Relaxed structures: R-3m B6As(0001) on F-43m SiC(111)A

1 cell of B6As(0001) on 4 of SiC(111)A, with [2-1-10] along [10-1]; the film is strained by +0.4% and +0.4% in the plane and −0.1% along its normal. The learned potential PET-MAD placed the film on the substrate, for up to three pairs of terminations. DFT then relaxed up to 6 Å on each side of the interface, with the rest of the substrate held and the rest of the film rigid, and the same atoms of each slab alone.

The interface (10 As, 60 B, 36 C and 36 Si atoms), relaxed in r2SCAN+rVV10:
142
Lattice="6.1523 0 0 3.0762 5.3281 0 0 0 56" pbc="T T F"
C 0.022 0.015 7.469
C 3.051 0.016 7.473
C 1.537 2.641 7.475
Si 1.536 0.891 7.907
Si 4.613 0.68 7.988
Si 2.904 3.654 7.982
Si 6.324 3.655 7.985
C 1.538 0.887 9.887
C 4.614 0.91 9.884
C 3.096 3.541 9.883
C 6.133 3.54 9.884
Si 3.063 1.768 10.491
Si 6.165 1.768 10.491
Si 7.691 4.439 10.495
Si 4.614 4.454 10.491
C 3.076 1.776 12.38
C 6.152 1.776 12.38
C 4.614 4.44 12.38
C 7.69 4.44 12.38
Si 0 0 13.008
Si 3.076 0 13.008
Si 1.538 2.664 13.008
Si 4.614 2.664 13.008
C 0 0 14.891
C 3.076 0 14.891
C 1.538 2.664 14.891
C 4.614 2.664 14.891
Si 1.538 0.888 15.519
Si 4.614 0.888 15.519
Si 3.076 3.552 15.519
Si 6.152 3.552 15.519
C 1.538 0.888 17.403
C 4.614 0.888 17.403
C 3.076 3.552 17.403
C 6.152 3.552 17.403
Si 3.076 1.776 18.031
Si 6.152 1.776 18.031
Si 4.614 4.44 18.031
Si 7.69 4.44 18.031
C 3.076 1.776 19.915
C 6.152 1.776 19.915
C 4.614 4.44 19.915
C 7.69 4.44 19.915
Si 0 0 20.543
Si 3.076 0 20.543
Si 1.538 2.664 20.543
Si 4.614 2.664 20.543
C 0 0 22.426
C 3.076 0 22.426
C 1.538 2.664 22.426
C 4.614 2.664 22.426
Si 1.538 0.888 23.054
Si 4.614 0.888 23.054
Si 3.076 3.552 23.054
Si 6.152 3.552 23.054
C 1.549 0.894 24.944
C 3.076 3.538 24.944
C 6.149 3.553 24.912
C 4.625 0.88 24.96
Si 4.62 4.436 25.549
Si 3.092 1.765 25.61
Si 6.167 1.797 25.558
Si 7.678 4.415 25.558
C 6.173 1.834 27.448
C 4.608 4.441 27.386
C 7.649 4.39 27.448
C 3.119 1.749 27.54
Si 6.126 0.013 27.88
Si 1.583 2.635 28.098
Si 4.636 2.707 28.18
Si 6.125 5.284 28.181
C 5.784 0.211 29.614
B 4.748 3.334 30.139
B 5.636 4.869 30.139
B 3.836 4.887 30.376
As 1.7 2.567 30.607
B 6.19 3.523 31.162
B 1.722 0.646 31.292
B 3.372 3.512 31.292
B 4.812 2.698 31.831
B 6.221 5.127 31.831
B 3.463 5.104 32.053
As 4.833 0.757 32.309
B 5.813 3.738 32.927
B 1.805 0.067 33.011
B 3.912 3.732 33.012
B 1.799 1.422 34.127
B 2.729 3.069 34.127
B 6.983 3.057 34.09
As 4.841 0.753 34.726
B 3.161 1.745 35.19
B 6.559 1.71 35.186
B 7.9 4.116 35.187
B 1.793 0.932 35.856
B 3.138 3.338 35.856
B 6.536 3.3 35.857
As 4.848 4.299 36.301
B 2.724 1.982 36.932
B 6.977 1.969 36.932
B 7.917 3.62 36.933
B 3.893 1.292 38.066
B 5.795 1.3 38.066
B 7.932 4.978 38.066
As 4.849 4.3 38.696
B 4.824 2.34 39.142
B 3.161 5.297 39.145
B 6.559 5.262 39.14
B 3.46 1.524 39.811
B 6.214 1.562 39.81
B 7.945 4.484 39.81
As 1.771 2.523 40.256
B 3.901 0.193 40.886
B 5.8 0.206 40.886
B 4.841 1.844 40.887
B 4.856 3.202 42.021
B 3.893 4.844 42.02
B 5.795 4.852 42.021
As 1.773 2.524 42.65
B 1.747 0.564 43.096
B 3.483 3.486 43.094
B 6.237 3.521 43.099
B 4.869 2.708 43.765
B 3.46 5.076 43.766
B 6.214 5.114 43.764
As 4.848 0.746 44.162
B 1.762 0.073 44.838
B 3.896 3.739 44.836
B 5.807 3.755 44.837
B 1.77 1.416 45.986
B 2.732 3.07 45.982
B 6.968 3.079 45.981
As 4.849 0.749 46.552
B 3.193 1.7 47.044
B 6.504 1.706 47.041
B 7.927 4.164 47.037
B 1.773 0.812 47.699
B 3.256 3.378 47.695
B 6.445 3.382 47.694
As 4.848 4.297 48.543
B 2.578 2.062 48.589
B 7.123 2.064 48.584
B 7.927 3.457 48.584

The strained slab of R-3m B6As(0001) alone (10 As and 60 B atoms), relaxed in r2SCAN+rVV10:
70
Lattice="6.1523 0 0 3.0762 5.3281 0 0 0 32" pbc="T T F"
B 4.871 3.364 6.868
B 4.082 4.737 6.869
B 5.665 4.734 6.868
As 1.797 2.503 6.962
B 1.8 0.651 7.772
B 3.399 3.431 7.772
B 6.344 3.426 7.772
B 4.869 2.64 8.427
B 3.456 5.101 8.428
B 6.294 5.095 8.427
As 4.873 0.727 8.915
B 1.802 0.048 9.487
B 3.92 3.733 9.487
B 5.822 3.726 9.487
B 1.808 1.405 10.631
B 6.995 3.044 10.63
B 2.743 3.059 10.632
As 4.874 0.727 11.292
B 3.187 1.724 11.713
B 6.585 1.689 11.708
B 7.925 4.095 11.709
B 1.818 0.911 12.378
B 3.163 3.318 12.378
B 6.561 3.279 12.379
As 4.873 4.278 12.823
B 7.002 1.948 13.454
B 2.749 1.961 13.454
B 7.942 3.599 13.455
B 3.918 1.271 14.588
B 5.821 1.279 14.588
B 7.957 4.958 14.588
As 4.875 4.28 15.218
B 4.849 2.319 15.664
B 6.585 5.241 15.662
B 3.187 5.276 15.667
B 3.485 1.503 16.334
B 6.239 1.542 16.332
B 7.97 4.463 16.332
As 1.797 2.502 16.778
B 3.926 0.172 17.408
B 5.825 0.185 17.409
B 4.866 1.823 17.41
B 4.881 3.182 18.543
B 3.918 4.824 18.542
B 5.821 4.831 18.543
As 1.799 2.504 19.172
B 1.773 0.543 19.618
B 3.509 3.465 19.616
B 6.263 3.5 19.621
B 4.894 2.687 20.287
B 3.485 5.055 20.288
B 6.239 5.094 20.287
As 4.873 0.725 20.684
B 1.787 0.053 21.36
B 3.921 3.718 21.358
B 5.832 3.734 21.359
B 1.796 1.395 22.508
B 2.757 3.049 22.504
B 6.993 3.058 22.503
As 4.874 0.728 23.075
B 3.218 1.679 23.566
B 6.529 1.686 23.563
B 7.953 4.143 23.559
B 1.798 0.791 24.221
B 3.281 3.358 24.217
B 6.47 3.361 24.216
B 2.603 2.042 25.111
B 7.148 2.043 25.106
B 7.952 3.436 25.106
As 4.873 4.277 25.065

The interface (10 As, 60 B, 36 C and 36 Si atoms), relaxed in r2SCAN+rVV10:
142
Lattice="6.1523 0 0 3.0762 5.3281 0 0 0 56" pbc="T T F"
Si 6.153 1.778 7.003
C 6.152 0.112 7.914
C 4.71 2.61 7.917
C 7.595 2.611 7.914
C 3.075 0.001 8.058
Si 3.076 3.552 8.267
Si 1.622 0.84 8.615
Si 4.528 0.838 8.616
Si 6.153 3.652 8.617
C 3.078 3.552 10.316
C 1.529 0.894 10.491
C 4.625 0.893 10.492
C 6.153 3.541 10.492
Si 3.077 1.789 11.056
Si 6.153 1.775 11.089
Si 4.603 4.433 11.056
Si 7.703 4.432 11.056
C 3.076 1.776 12.951
C 6.152 1.776 12.951
C 4.614 4.44 12.951
C 7.69 4.44 12.951
Si 0 0 13.579
Si 3.076 0 13.579
Si 1.538 2.664 13.579
Si 4.614 2.664 13.579
C 0 0 15.463
C 3.076 0 15.463
C 1.538 2.664 15.463
C 4.614 2.664 15.463
Si 1.538 0.888 16.09
Si 4.614 0.888 16.09
Si 3.076 3.552 16.09
Si 6.152 3.552 16.09
C 1.538 0.888 17.974
C 4.614 0.888 17.974
C 3.076 3.552 17.974
C 6.152 3.552 17.974
Si 3.076 1.776 18.602
Si 6.152 1.776 18.602
Si 4.614 4.44 18.602
Si 7.69 4.44 18.602
C 3.076 1.776 20.486
C 6.152 1.776 20.486
C 4.614 4.44 20.486
C 7.69 4.44 20.486
Si 0 0 21.114
Si 3.076 0 21.114
Si 1.538 2.664 21.114
Si 4.614 2.664 21.114
C 0 0 22.998
C 3.076 0 22.998
C 1.538 2.664 22.998
C 4.614 2.664 22.998
Si 1.542 0.891 23.639
Si 4.61 0.891 23.639
Si 3.076 3.547 23.639
Si 6.152 3.552 23.578
C 6.152 3.553 25.411
C 1.545 0.892 25.549
C 4.607 0.893 25.549
C 3.077 3.544 25.549
Si 6.153 1.807 26.117
Si 4.641 4.425 26.117
Si 7.665 4.426 26.117
Si 3.076 1.777 26.232
C 6.152 2.124 27.948
C 4.914 4.267 27.948
C 7.391 4.269 27.947
C 3.075 1.777 28.171
Si 3.076 0.005 28.841
Si 1.542 2.665 28.841
Si 4.61 2.662 28.842
B 5.252 3.034 30.701
B 7.051 3.036 30.701
B 6.149 4.592 30.701
As 6.151 0.002 31.016
B 6.153 1.904 31.702
B 4.72 4.377 31.702
B 7.579 4.382 31.702
B 4.755 2.744 32.361
B 7.55 2.75 32.361
B 6.148 5.168 32.361
As 3.074 1.778 32.83
B 6.155 2.447 33.431
B 5.19 4.105 33.431
B 7.108 4.112 33.43
B 6.162 1.101 34.575
B 4.021 4.773 34.576
B 8.271 4.789 34.575
As 3.075 1.778 35.217
B 4.786 0.816 35.65
B 1.388 0.781 35.654
B 3.05 3.738 35.651
B 6.171 1.594 36.32
B 4.44 4.515 36.319
B 7.838 4.554 36.321
As 6.15 3.555 36.765
B 0.95 0.544 37.396
B 5.204 0.557 37.395
B 3.067 4.234 37.397
B 2.119 1.234 38.53
B 4.022 1.226 38.53
B 3.082 2.876 38.53
As 6.152 3.554 39.16
B 3.05 0.186 39.605
B 1.71 2.592 39.604
B 4.464 2.557 39.608
B 1.686 1.002 40.275
B 4.44 0.963 40.274
B 3.095 3.37 40.274
As 6.15 0.003 40.719
B 2.127 2.333 41.35
B 3.067 0.682 41.351
B 4.026 2.32 41.35
B 5.195 3.01 42.484
B 7.098 3.002 42.484
B 6.158 4.652 42.484
As 6.152 0.002 43.114
B 6.126 1.962 43.559
B 7.54 4.333 43.563
B 4.786 4.368 43.558
B 7.516 2.739 44.228
B 4.762 2.778 44.229
B 6.171 5.146 44.228
As 3.074 1.78 44.625
B 6.141 2.453 45.301
B 5.199 4.115 45.299
B 7.109 4.099 45.301
B 6.149 1.11 46.449
B 4.034 4.784 46.446
B 8.27 4.775 46.445
As 3.076 1.777 47.016
B 1.419 0.826 47.508
B 4.73 0.82 47.505
B 3.078 3.69 47.501
B 6.151 1.714 48.162
B 4.558 4.476 48.158
B 7.748 4.472 48.157
B 5.349 0.462 49.047
As 6.151 3.557 49.006
B 3.077 4.397 49.047
B 0.804 0.463 49.052
